Relaxed point defects in La2MgIrO6 (P21/c)

Each is one defect in a periodic cell, named by the atoms that it adds and removes. Nearby atoms may have rearranged, and its site needn't be the most stable one. Unless it was free, the lattice is the bulk crystal's, which may come from another functional.

One O vacancy (Ir8La16Mg8O47, net moment 7.1 μB), relaxed in PBEsol:
79
Lattice="-11.072 0 0.0145 -5.5307 5.6149 -7.8548 -22.1334 0 -15.6952" pbc="T T T"
La -36.034 5.353 -21.577
La -30.496 5.368 -21.562
O -32.083 4.003 -19.978
O -26.546 4.001 -19.982
Mg -30.443 2.824 -19.605
Mg -24.923 2.816 -19.615
O -23.756 4.464 -19.287
O -29.277 4.459 -19.246
La -22.218 3.044 -17.724
O -27.219 5.505 -17.657
O -21.677 5.492 -17.651
O -25.349 2.719 -17.632
O -30.947 2.781 -17.596
La -27.741 3.044 -17.609
O -28.784 1.623 -16.058
O -23.296 1.654 -16.037
O -23.689 4.384 -16.045
O -18.296 4.467 -15.992
Mg -27.669 0 -15.678
Mg -22.143 0.01 -15.683
Ir -24.89 2.811 -15.683
Ir -19.536 2.956 -15.652
O -26.026 1.201 -15.329
O -20.554 1.279 -15.286
O -26.498 3.979 -15.333
La -27.659 2.549 -13.754
O -28.139 0.119 -13.692
O -22.604 0.113 -13.701
La -22.085 2.533 -13.722
O -24.442 2.903 -13.731
O -18.954 2.991 -13.74
La -24.968 5.345 -13.688
La -19.353 5.415 -13.665
O -26.08 1.161 -12.096
O -20.533 1.159 -12.115
O -21.021 3.997 -12.12
O -15.477 3.994 -12.127
Ir -22.141 0 -11.754
Ir -16.61 0.005 -11.76
Mg -19.382 2.82 -11.756
Mg -13.846 2.805 -11.763
Ir -11.08 5.603 -11.779
O -23.264 1.626 -11.415
O -17.744 1.624 -11.406
O -18.205 4.463 -11.393
O -12.692 4.464 -11.409
La -19.325 0.256 -9.8
La -13.793 0.257 -9.793
O -19.847 2.702 -9.778
O -14.299 2.692 -9.781
La -16.657 3.099 -9.811
La -11.14 3.072 -9.804
O -16.122 5.547 -9.801
O -10.627 5.51 -9.833
O -17.773 1.667 -8.192
O -12.219 1.66 -8.173
O -18.248 4.437 -8.19
O -12.726 4.423 -8.166
Mg -16.642 0.066 -7.863
Mg -11.064 0.008 -7.844
Ir -13.848 2.793 -7.831
Ir -8.303 2.817 -7.847
O -14.97 1.138 -7.472
O -9.413 1.188 -7.488
O -15.451 3.97 -7.475
O -9.905 3.98 -7.496
O -17.02 0.008 -5.885
O -11.481 0.101 -5.86
La -16.548 2.536 -5.862
La -11.011 2.554 -5.897
O -13.392 2.887 -5.883
O -7.836 2.917 -5.896
O -15.027 1.167 -4.236
O -9.465 1.177 -4.245
Ir -11.059 0.003 -3.9
O -12.233 1.601 -3.585
O -6.682 1.62 -3.564
La -8.207 0.32 -1.904
La -2.733 0.265 -1.944
